Relaxed structures from a DFT study of an O vacancy near the interface of orthorhombic Hf0.5Zr0.5O2(100) on amorphous SiO2

They can include metastable forms and reference structures, such as a clean host or a free molecule. Learned potentials proposed many of the starting structures, and made any amorphous part.

A periodic cell (Hf25O173Si37Zr25, charge +2), relaxed in r2SCAN:
260
Lattice="11.3069 0 0 0.0483 11.343 0 0 0 25.8547" pbc="T T T"
O 2.797 6.079 0.049
O 6.667 1.112 0.147
O 9.254 1.905 0.218
O 0.317 6.855 0.236
O 4.86 7.71 0.175
O 7.2 8.877 0.228
O 4.839 4.178 0.347
O 2.348 10.981 0.266
Zr 2.356 1.876 0.947
Zr 9.077 4.152 0.912
Hf 1.07 5.069 0.988
Zr 11.246 8.68 1.136
Hf 3.487 9.412 1.06
Zr 4.581 5.904 1.237
Hf 5.853 2.831 1.325
Zr 6.792 10.736 1.262
Hf 10.407 0.663 1.415
Hf 8.176 7.439 1.383
O 4.202 1.64 1.736
O 8.756 10.782 1.714
O 10.882 3.736 1.789
O 6.529 6.253 1.824
O 1.817 8.48 1.819
O 0.892 1.12 2.424
O 7.638 3.358 2.381
O 5.268 10.111 2.37
O 1.973 3.425 2.451
O 3.095 5.602 2.55
O 9.879 7.968 2.52
O 8.843 5.652 2.557
O 4.112 7.944 2.636
O 11.001 10.278 2.647
O 6.431 1.059 2.728
O 0.641 6.168 2.883
O 7.448 8.722 2.939
O 2.962 10.761 2.927
O 5.233 4.087 2.961
O 9.74 1.674 3.072
Zr 4.56 0.54 3.6
Zr 0.216 2.887 3.606
Zr 7.017 5.15 3.623
Zr 2.383 7.363 3.594
Zr 9.242 9.726 3.704
Hf 5.614 8.615 3.941
Hf 7.905 1.849 4.003
Hf 3.388 4.114 3.98
Hf 10.257 6.342 3.998
Hf 1.223 10.918 3.955
O 3.471 2.027 4.423
O 5.79 6.561 4.445
O 10.304 4.284 4.493
O 1.223 8.831 4.462
O 8.074 11.139 4.501
O 0.482 1.31 5.001
O 7.266 3.592 5.032
O 9.546 8.123 5.037
O 5.041 10.367 4.993
O 2.735 5.843 5.066
O 1.652 3.585 5.227
O 8.442 5.862 5.21
O 6.159 1.326 5.321
O 3.918 8.11 5.254
O 10.701 10.41 5.254
O 9.147 2.049 5.736
O 4.658 4.279 5.689
O 0.175 6.556 5.683
O 6.942 8.836 5.652
O 2.477 11.114 5.661
Zr 2.29 1.831 6.271
Zr 9.086 4.112 6.291
Zr 4.556 6.366 6.269
Zr 0.056 8.657 6.261
Zr 6.839 10.916 6.273
Hf 10.342 0.661 6.599
Hf 5.835 2.913 6.647
Hf 1.338 5.162 6.644
Hf 8.098 7.457 6.586
Hf 3.632 9.706 6.598
O 6.41 6.261 7.104
O 1.904 8.596 7.123
O 4.122 1.771 7.169
O 10.928 4.008 7.16
O 8.666 10.855 7.163
O 0.809 1.151 7.573
O 9.878 7.978 7.636
O 5.387 10.258 7.629
O 7.609 3.459 7.711
O 3.119 5.686 7.669
O 11.022 10.243 7.832
O 1.975 3.42 7.947
O 8.761 5.719 7.856
O 4.258 8.009 7.873
O 6.526 1.183 7.968
O 0.733 6.297 8.336
O 7.502 8.597 8.324
O 9.758 1.775 8.42
O 5.224 3.988 8.414
O 3.049 10.85 8.36
Zr 4.745 0.663 8.944
Zr 6.933 5.241 8.918
Zr 2.491 7.451 8.881
Zr 9.212 9.761 8.889
Zr 0.17 2.903 8.956
Hf 1.211 10.84 9.14
Hf 10.197 6.448 9.19
Hf 7.926 1.95 9.346
Hf 5.694 8.723 9.286
Hf 3.413 4.061 9.353
O 5.694 6.635 9.696
O 1.207 8.79 9.671
O 10.317 4.381 9.845
O 3.54 1.992 9.993
O 8.285 11.298 9.982
O 0.666 1.234 10.097
O 5.179 10.486 10.223
O 2.726 5.849 10.261
O 9.599 8.184 10.253
O 7.312 3.724 10.421
O 8.416 5.996 10.443
O 10.715 10.413 10.395
O 6.189 1.479 10.622
O 3.885 8.232 10.59
O 1.608 3.567 10.669
O 4.666 4.317 11.049
O 11.316 6.576 11.03
O 7.02 8.952 10.962
O 9.172 2.224 11.162
O 2.276 10.839 11.151
Zr 2.206 1.553 11.516
Zr 9.054 4.295 11.525
Zr 4.467 6.421 11.46
Zr 0.127 8.694 11.464
Hf 9.979 0.425 11.704
Zr 6.746 10.973 11.664
Hf 1.23 5.293 11.867
Hf 8.24 7.575 11.871
Hf 5.923 3.061 12.091
O 6.399 6.386 12.187
O 1.799 8.251 12.365
Hf 3.338 9.5 12.353
O 0.294 1.483 12.614
O 10.884 4 12.567
O 8.456 11.117 12.622
O 3.001 5.833 12.847
O 9.919 8.169 12.93
O 3.471 1.01 13.02
O 10.949 10.348 13.028
O 6.085 1.276 13.132
O 8.796 5.809 13.08
O 5.166 10.382 13.067
O 4.617 7.746 13.227
O 1.938 3.265 13.337
O 7.46 3.804 13.253
Si 0.329 2.869 13.415
O 4.597 3.482 13.585
Si 6.112 7.249 13.603
O 7.298 8.298 13.569
Si 4.81 0.488 13.775
O 0.805 5.858 13.823
Si 10.355 9.251 14.077
Si 7.795 5.138 14.187
Si 2.29 6.147 14.342
O 2.73 9.877 14.267
Si 3.237 3.552 14.399
O 6.492 6.033 14.659
O 11.108 2.608 14.89
O 0.328 8.749 14.926
O 2.93 4.92 15.198
O 9.223 9.457 15.24
O 2.544 7.442 15.261
Si 1.908 8.934 15.261
O 4.82 0.58 15.415
O 3.083 2.441 15.569
O 8.592 4.872 15.601
O 0.346 0.122 16.03
Si 11.157 1.636 16.145
Si 4.31 1.791 16.374
O 9.659 7.147 16.52
O 9.603 1.521 16.632
O 5.528 2.881 16.593
Si 9.274 8.733 16.694
Si 9.377 5.578 16.828
O 1.807 9.491 16.843
O 10.618 4.543 17.201
Si 0.513 10.367 17.244
O 0.744 2.411 17.288
O 7.86 8.915 17.536
O 10.469 9.498 17.525
O 3.767 1.451 17.883
O 7.886 3.03 17.872
Si 6.293 3.41 17.909
Si 8.847 1.782 18.002
Si 11.25 3.459 18.185
O 6.232 5.001 18.19
O 8.736 5.594 18.302
O 8.113 0.527 18.642
O 0.664 11.25 18.647
O 10.251 2.157 19.027
Si 7.068 8.763 18.958
Si 7.376 5.702 19.124
O 5.697 2.631 19.186
O 5.462 9.085 19.187
Si 4.297 1.849 19.369
O 0.662 4.103 19.44
O 7.142 7.244 19.43
O 1.276 6.741 19.57
Si 11.112 0.682 19.8
O 7.778 9.715 20.074
Si 8.344 11.204 20.123
O 4.621 0.493 20.153
O 3.028 8.71 20.237
O 9.944 11.155 20.344
O 3.345 2.737 20.368
Si 1.079 5.301 20.405
O 7.544 4.947 20.533
Si 1.733 7.905 20.544
Si 4.677 8.823 20.589
O 0.695 1.092 21.041
O 2.531 5.098 21.019
O 5.041 4.543 21.118
O 7.669 0.84 21.208
O 5.104 7.471 21.339
Si 3.598 3.954 21.451
O 0.04 5.599 21.593
Si 4.46 0.176 21.736
Si 6.523 4.624 21.747
O 4.804 9.937 21.741
O 0.797 8.085 21.799
O 2.964 0.493 22.166
O 6.969 3.197 22.323
Si 1.467 0.963 22.494
Si 7.012 1.602 22.472
O 5.515 1.009 22.627
O 6.462 5.814 22.841
Si 0.286 6.732 22.753
Si 5.423 7.064 22.898
O 3.492 3.707 23.045
O 1.355 2.434 23.135
O 0.975 11.193 23.549
O 1.572 6.481 23.64
O 4.029 6.725 23.605
O 10.281 6.85 23.635
O 6.116 8.284 23.716
O 7.961 1.347 23.753
Si 2.537 2.968 24.166
Si 2.771 7.071 24.613
O 3.238 1.744 24.908
O 2.61 8.597 25.078
Si 5.815 8.741 25.234
Si 1.027 11.22 25.178
Si 7.862 1.927 25.253
Si 10.14 6.494 25.26
O 1.906 3.672 25.521
O 10.663 4.863 25.487
O 7.396 3.442 25.575
O 5.152 10.171 25.604
O 0.515 1.331 25.758
O 8.597 5.936 25.792
O 9.629 8.035 25.829
O 11.111 10.342 25.808

A periodic cell (Hf25O173Si37Zr25, charge +2), relaxed in r2SCAN:
260
Lattice="11.3069 0 0 0.0483 11.343 0 0 0 25.8547" pbc="T T T"
O 9.702 8.037 0.034
O 11.226 10.283 0.048
O 6.745 1.105 0.119
O 2.906 6.043 0.102
O 9.325 1.905 0.228
O 4.949 7.662 0.188
O 0.388 6.845 0.283
O 7.275 8.872 0.264
O 4.879 4.144 0.377
O 2.5 10.983 0.364
Zr 2.424 1.896 0.945
Zr 9.128 4.17 0.942
Hf 1.117 5.062 1.013
Hf 3.585 9.356 1.097
Zr 11.313 8.63 1.232
Hf 5.916 2.814 1.347
Zr 4.649 5.865 1.293
Zr 6.849 10.744 1.266
Hf 10.462 0.644 1.434
Hf 8.233 7.43 1.42
O 4.256 1.615 1.737
O 8.806 10.775 1.732
O 10.937 3.736 1.814
O 6.6 6.226 1.853
O 1.899 8.473 1.865
O 0.955 1.109 2.436
O 7.693 3.346 2.415
O 2.036 3.418 2.445
O 5.333 10.098 2.386
O 3.148 5.596 2.602
O 8.904 5.636 2.578
O 9.918 7.95 2.58
O 6.485 1.05 2.729
O 4.189 7.916 2.654
O 11.039 10.271 2.694
O 0.69 6.176 2.913
O 5.281 4.079 2.975
O 7.499 8.698 2.978
O 3.029 10.725 3.004
O 9.795 1.659 3.087
Zr 4.609 0.523 3.619
Zr 0.268 2.87 3.62
Zr 2.449 7.356 3.635
Zr 7.073 5.135 3.653
Zr 9.283 9.715 3.746
Hf 7.955 1.836 4.022
Hf 3.435 4.099 4.01
Hf 10.308 6.324 4.035
Hf 5.672 8.604 3.971
Hf 1.274 10.902 3.983
O 3.512 2.007 4.438
O 10.349 4.261 4.513
O 5.835 6.545 4.468
O 1.254 8.811 4.486
O 8.105 11.126 4.523
O 0.522 1.294 5.019
O 5.084 10.354 5.025
O 7.306 3.573 5.054
O 2.775 5.826 5.102
O 9.583 8.109 5.075
O 1.694 3.567 5.232
O 8.485 5.843 5.226
O 6.196 1.312 5.333
O 3.954 8.096 5.262
O 10.736 10.395 5.28
O 4.698 4.259 5.708
O 0.212 6.536 5.714
O 6.977 8.822 5.683
O 2.503 11.094 5.703
O 9.185 2.028 5.751
Zr 2.325 1.811 6.292
Zr 9.121 4.091 6.311
Zr 4.595 6.353 6.291
Zr 0.093 8.641 6.287
Zr 6.868 10.905 6.301
Hf 10.375 0.642 6.619
Hf 8.135 7.436 6.612
Hf 3.669 9.688 6.624
Hf 5.867 2.889 6.67
Hf 1.377 5.139 6.664
O 6.448 6.232 7.116
O 1.946 8.569 7.135
O 4.155 1.741 7.191
O 10.964 3.98 7.173
O 8.696 10.835 7.183
O 0.842 1.131 7.594
O 7.639 3.434 7.727
O 3.159 5.66 7.689
O 9.913 7.955 7.66
O 5.425 10.236 7.673
O 11.051 10.221 7.84
O 2.011 3.394 7.95
O 8.799 5.691 7.863
O 4.299 7.983 7.876
O 6.547 1.159 7.992
O 7.532 8.563 8.348
O 9.781 1.754 8.432
O 5.252 3.961 8.43
O 0.767 6.265 8.351
O 3.083 10.823 8.379
Zr 6.963 5.219 8.932
Zr 2.526 7.423 8.892
Zr 9.241 9.736 8.905
Zr 4.767 0.635 8.98
Zr 0.198 2.881 8.964
Hf 10.229 6.425 9.204
Hf 1.237 10.819 9.15
Hf 5.721 8.702 9.312
Hf 7.95 1.923 9.366
Hf 3.442 4.035 9.363
O 5.714 6.609 9.702
O 1.231 8.76 9.662
O 10.344 4.356 9.862
O 3.553 1.967 10.009
O 8.311 11.271 10.003
O 0.661 1.207 10.111
O 2.744 5.815 10.27
O 9.625 8.156 10.265
O 5.162 10.456 10.289
O 7.321 3.696 10.428
O 8.435 5.974 10.434
O 10.74 10.376 10.388
O 3.907 8.2 10.571
O 6.208 1.447 10.656
O 1.611 3.531 10.653
O 0.039 6.549 11.039
O 7.036 8.936 10.979
O 4.683 4.29 11.069
O 2.278 10.824 11.129
O 9.182 2.194 11.164
Zr 2.196 1.537 11.526
Zr 9.061 4.266 11.523
Zr 4.482 6.395 11.469
Zr 0.176 8.666 11.465
Hf 9.993 0.394 11.69
Zr 6.762 10.951 11.716
Hf 1.233 5.236 11.869
Hf 8.271 7.553 11.871
Hf 5.919 3.029 12.12
O 6.421 6.362 12.185
O 1.864 8.251 12.342
Hf 3.401 9.518 12.304
O 0.276 1.446 12.626
O 10.852 3.955 12.612
O 8.486 11.088 12.642
O 3.017 5.771 12.838
O 9.949 8.152 12.929
O 3.48 0.947 12.994
O 8.81 5.794 13.044
O 11.008 10.322 12.994
O 5.204 10.371 13.141
O 6.099 1.259 13.175
O 4.647 7.726 13.207
O 1.892 3.245 13.284
O 7.463 3.788 13.254
Si 0.291 2.813 13.458
O 4.532 3.378 13.595
Si 6.139 7.227 13.599
O 7.33 8.273 13.576
Si 4.809 0.491 13.819
O 0.81 5.843 13.8
Si 10.407 9.246 14.052
Si 7.828 5.126 14.168
O 2.778 9.863 14.211
Si 2.301 6.083 14.323
Si 3.156 3.475 14.386
O 6.523 6.01 14.658
O 0.379 8.723 14.893
O 11.148 2.521 14.953
O 2.889 4.845 15.193
O 2.615 7.39 15.188
Si 1.978 8.873 15.168
O 9.3 9.53 15.213
O 4.763 0.686 15.458
O 2.81 2.319 15.488
O 8.697 4.877 15.527
O 0.374 0.096 16.185
Si 11.039 1.566 16.235
Si 4.066 1.848 16.374
O 9.45 1.421 16.544
O 4.978 3.207 16.524
O 9.588 7.202 16.479
Si 9.307 8.793 16.655
O 1.933 9.391 16.745
Si 9.442 5.621 16.754
O 10.809 4.777 17.103
O 7.41 2.991 17.219
Si 0.642 10.204 17.214
O 0.451 2.336 17.484
O 7.904 9.062 17.465
O 10.556 9.43 17.519
Si 8.553 2.018 17.744
Si 6.008 3.638 17.68
O 3.623 1.496 17.916
O 6.178 5.209 18.065
Si 10.945 3.56 18.159
O 8.728 5.456 18.197
O 7.896 0.8 18.578
O 9.568 2.876 18.694
O 1.053 10.817 18.733
Si 7.167 8.832 18.898
Si 7.393 5.752 19.024
O 5.514 2.922 19.05
O 5.543 8.988 19.092
Si 4.203 2.037 19.345
O 7.428 7.32 19.353
O 0.446 3.97 19.507
O 0.913 6.66 19.535
Si 8.308 0.055 19.935
O 9.996 11.242 19.912
O 7.783 9.902 19.969
Si 0.226 11.32 19.954
O 3.227 8.113 20.058
O 4.694 0.759 20.175
O 3.193 2.937 20.314
O 7.411 4.969 20.437
Si 0.751 5.247 20.357
Si 4.739 8.654 20.464
Si 2.028 7.245 20.578
O 2.413 5.425 20.861
O 4.903 4.72 21.136
O 0.856 0.487 21.239
O 7.984 0.958 21.2
O 5.402 7.49 21.346
Si 3.452 4.146 21.394
O 4.589 9.899 21.46
Si 4.577 0.147 21.665
Si 6.436 4.626 21.678
O 11.312 5.409 21.761
O 1.172 7.752 21.844
O 6.738 3.126 22.165
O 3.198 0.626 22.293
Si 7.123 1.584 22.413
O 5.801 0.666 22.572
Si 1.66 0.765 22.664
Si 0.428 6.603 22.841
O 3.179 3.866 22.949
O 6.487 5.728 22.867
Si 5.53 7.05 22.915
O 1.292 2.25 23.15
O 4.069 6.776 23.536
O 8.063 1.517 23.72
O 10.417 6.901 23.684
O 1.255 10.964 23.691
O 1.642 6.259 23.803
O 6.223 8.252 23.753
Si 2.426 2.979 24.133
Si 2.851 7.015 24.648
O 3.27 1.833 24.862
O 2.674 8.54 25.122
Si 7.935 1.959 25.259
Si 10.205 6.511 25.292
Si 5.899 8.709 25.266
Si 1.168 11.122 25.3
O 1.841 3.667 25.502
O 10.702 4.875 25.518
O 7.451 3.458 25.627
O 5.221 10.134 25.62
O 0.608 1.256 25.769
O 8.648 5.953 25.806

A periodic cell (Hf25O173Si37Zr25, charge +1, net moment 1 μB), relaxed in r2SCAN:
260
Lattice="11.3069 0 0 0.0483 11.343 0 0 0 25.8547" pbc="T T T"
O 9.699 8.031 0.035
O 6.748 1.096 0.123
O 2.898 6.023 0.113
O 11.235 10.275 0.08
O 9.322 1.903 0.249
O 4.957 7.65 0.195
O 0.376 6.829 0.285
O 7.275 8.864 0.26
O 4.879 4.135 0.391
O 2.51 10.979 0.399
Zr 2.433 1.898 0.936
Zr 9.118 4.162 0.943
Hf 1.097 5.031 0.974
Hf 3.588 9.341 1.092
Zr 11.314 8.614 1.238
Zr 4.651 5.857 1.295
Zr 6.85 10.734 1.263
Hf 10.47 0.634 1.437
Hf 5.92 2.802 1.351
Hf 8.231 7.425 1.419
O 8.807 10.764 1.736
O 4.26 1.61 1.752
O 10.927 3.727 1.815
O 6.6 6.216 1.857
O 1.897 8.469 1.875
O 7.695 3.341 2.421
O 2.035 3.429 2.43
O 5.335 10.099 2.39
O 0.955 1.107 2.452
O 3.179 5.6 2.632
O 8.904 5.63 2.579
O 9.913 7.944 2.582
O 6.492 1.044 2.73
O 4.19 7.919 2.655
O 11.039 10.261 2.705
O 0.696 6.171 2.914
O 5.288 4.06 2.988
O 7.496 8.693 2.977
O 3.031 10.718 3.03
O 9.796 1.649 3.097
Zr 4.609 0.522 3.62
Zr 0.271 2.866 3.616
Zr 2.447 7.351 3.633
Zr 7.071 5.131 3.656
Zr 9.281 9.711 3.745
Hf 7.958 1.832 4.022
Hf 3.437 4.096 4.015
Hf 10.313 6.317 4.03
Hf 5.668 8.604 3.97
Hf 1.272 10.901 3.987
O 3.505 2.003 4.44
O 10.346 4.255 4.512
O 5.833 6.543 4.47
O 1.25 8.805 4.492
O 8.103 11.122 4.525
O 0.518 1.295 5.026
O 5.083 10.352 5.03
O 7.306 3.57 5.059
O 2.77 5.825 5.115
O 9.582 8.104 5.074
O 1.691 3.567 5.229
O 8.483 5.84 5.226
O 6.193 1.309 5.332
O 3.953 8.095 5.262
O 10.731 10.393 5.284
O 4.696 4.257 5.711
O 0.206 6.529 5.717
O 6.977 8.82 5.682
O 2.495 11.091 5.714
O 9.18 2.024 5.756
Zr 2.321 1.811 6.292
Zr 9.12 4.089 6.31
Zr 4.592 6.354 6.292
Zr 0.091 8.638 6.286
Zr 6.867 10.903 6.3
Hf 10.375 0.64 6.62
Hf 8.135 7.433 6.609
Hf 3.668 9.687 6.623
Hf 5.868 2.887 6.67
Hf 1.377 5.138 6.665
O 6.447 6.229 7.114
O 1.945 8.567 7.135
O 4.155 1.737 7.188
O 10.964 3.976 7.17
O 8.693 10.833 7.182
O 0.84 1.129 7.592
O 7.639 3.433 7.727
O 3.16 5.659 7.695
O 9.911 7.953 7.658
O 5.424 10.235 7.671
O 11.049 10.219 7.838
O 2.011 3.393 7.944
O 8.797 5.69 7.86
O 4.298 7.982 7.871
O 6.547 1.158 7.99
O 7.53 8.561 8.344
O 9.78 1.751 8.433
O 5.251 3.956 8.428
O 0.766 6.262 8.351
O 3.084 10.818 8.381
Zr 6.96 5.219 8.931
Zr 2.525 7.427 8.894
Zr 9.238 9.735 8.903
Zr 4.766 0.637 8.978
Zr 0.197 2.881 8.963
Hf 1.236 10.815 9.149
Hf 10.226 6.423 9.202
Hf 5.717 8.703 9.309
Hf 7.95 1.924 9.367
Hf 3.439 4.038 9.363
O 5.71 6.609 9.696
O 1.219 8.756 9.657
O 10.332 4.353 9.85
O 3.553 1.969 10.004
O 8.309 11.272 10
O 0.667 1.206 10.098
O 2.739 5.818 10.269
O 9.62 8.155 10.257
O 5.164 10.46 10.282
O 7.317 3.697 10.425
O 8.429 5.974 10.429
O 10.736 10.377 10.383
O 1.61 3.534 10.643
O 3.906 8.203 10.559
O 6.206 1.448 10.654
O 11.332 6.544 11.038
O 7.032 8.939 10.971
O 4.68 4.294 11.063
O 2.272 10.82 11.127
O 9.177 2.196 11.164
Zr 2.195 1.534 11.521
Zr 9.056 4.27 11.522
Zr 4.472 6.401 11.467
Zr 0.166 8.665 11.467
Hf 9.987 0.391 11.688
Zr 6.753 10.951 11.716
Hf 1.233 5.241 11.869
Hf 8.261 7.554 11.867
Hf 5.914 3.032 12.121
O 6.41 6.367 12.178
O 1.863 8.232 12.313
Hf 3.385 9.515 12.322
O 0.281 1.449 12.594
O 10.857 3.959 12.584
O 8.476 11.092 12.637
O 3.018 5.773 12.841
O 9.927 8.167 12.913
O 3.476 0.939 12.987
O 8.8 5.796 13.04
O 10.999 10.324 12.985
O 5.2 10.37 13.14
O 6.09 1.259 13.171
O 7.456 3.794 13.248
O 4.638 7.733 13.201
O 1.889 3.245 13.276
Si 0.285 2.813 13.436
O 4.525 3.381 13.584
Si 6.13 7.231 13.594
O 7.317 8.278 13.565
Si 4.803 0.489 13.82
O 0.809 5.839 13.794
Si 10.391 9.252 14.051
Si 7.821 5.129 14.171
O 2.746 9.852 14.203
Si 2.296 6.088 14.327
Si 3.152 3.476 14.385
O 6.509 6.012 14.647
O 0.364 8.683 14.844
O 11.096 2.51 14.901
O 2.886 4.846 15.19
O 2.604 7.398 15.187
Si 1.941 8.878 15.185
O 9.281 9.552 15.195
O 4.753 0.674 15.454
O 2.814 2.314 15.475
O 8.682 4.885 15.526
O 0.376 0.113 16.166
Si 11.043 1.58 16.215
Si 4.059 1.838 16.378
O 9.544 7.234 16.445
O 9.462 1.441 16.549
O 4.987 3.184 16.524
Si 9.428 5.657 16.746
Si 9.298 8.831 16.655
O 1.892 9.402 16.738
O 10.813 4.854 17.082
O 7.406 2.949 17.264
Si 0.643 10.264 17.28
O 0.49 2.436 17.374
O 7.89 9.091 17.464
O 10.55 9.453 17.486
Si 6.005 3.604 17.702
Si 8.595 2.018 17.78
O 3.607 1.486 17.91
Si 10.981 3.611 18.115
O 6.16 5.184 18.062
O 8.704 5.485 18.178
O 8.012 0.789 18.634
O 9.602 2.949 18.659
O 1.043 10.866 18.73
Si 7.168 8.865 18.908
Si 7.369 5.764 19.008
O 5.483 2.899 19.064
O 5.539 9.021 19.104
O 7.385 7.331 19.33
Si 4.163 2.02 19.353
O 0.495 4.047 19.442
O 0.921 6.729 19.54
Si 0.208 0.401 19.858
Si 8.458 0.008 19.98
O 7.785 9.904 19.988
O 10.087 11.094 20.029
O 3.216 8.195 20.077
O 4.629 0.744 20.194
O 3.159 2.939 20.305
Si 0.792 5.293 20.334
O 7.394 4.987 20.424
Si 4.745 8.687 20.479
Si 1.997 7.356 20.58
O 2.429 5.446 20.849
O 8.058 0.949 21.215
O 4.901 4.668 21.172
O 0.975 0.227 21.261
O 5.365 7.477 21.341
Si 3.423 4.143 21.386
O 4.653 9.905 21.513
Si 4.595 0.157 21.698
Si 6.445 4.616 21.675
O 11.328 5.433 21.735
O 1.172 7.781 21.886
O 6.82 3.138 22.169
O 3.262 0.619 22.419
Si 7.187 1.583 22.394
Si 1.674 0.651 22.634
O 5.847 0.698 22.554
Si 0.427 6.606 22.835
O 3.115 3.849 22.935
O 6.487 5.729 22.861
Si 5.518 7.04 22.904
O 1.29 2.139 23.159
O 4.068 6.756 23.556
O 8.091 1.511 23.733
O 10.41 6.883 23.682
O 6.213 8.239 23.749
O 1.309 10.892 23.74
O 1.627 6.256 23.819
Si 2.394 2.926 24.105
Si 2.846 6.995 24.654
O 3.292 1.859 24.9
O 2.68 8.518 25.148
Si 7.94 1.95 25.261
Si 10.194 6.506 25.285
Si 5.899 8.697 25.26
Si 1.185 11.104 25.318
O 1.797 3.646 25.469
O 10.683 4.863 25.513
O 7.448 3.447 25.636
O 5.221 10.121 25.623
O 0.616 1.238 25.786
O 8.638 5.95 25.806
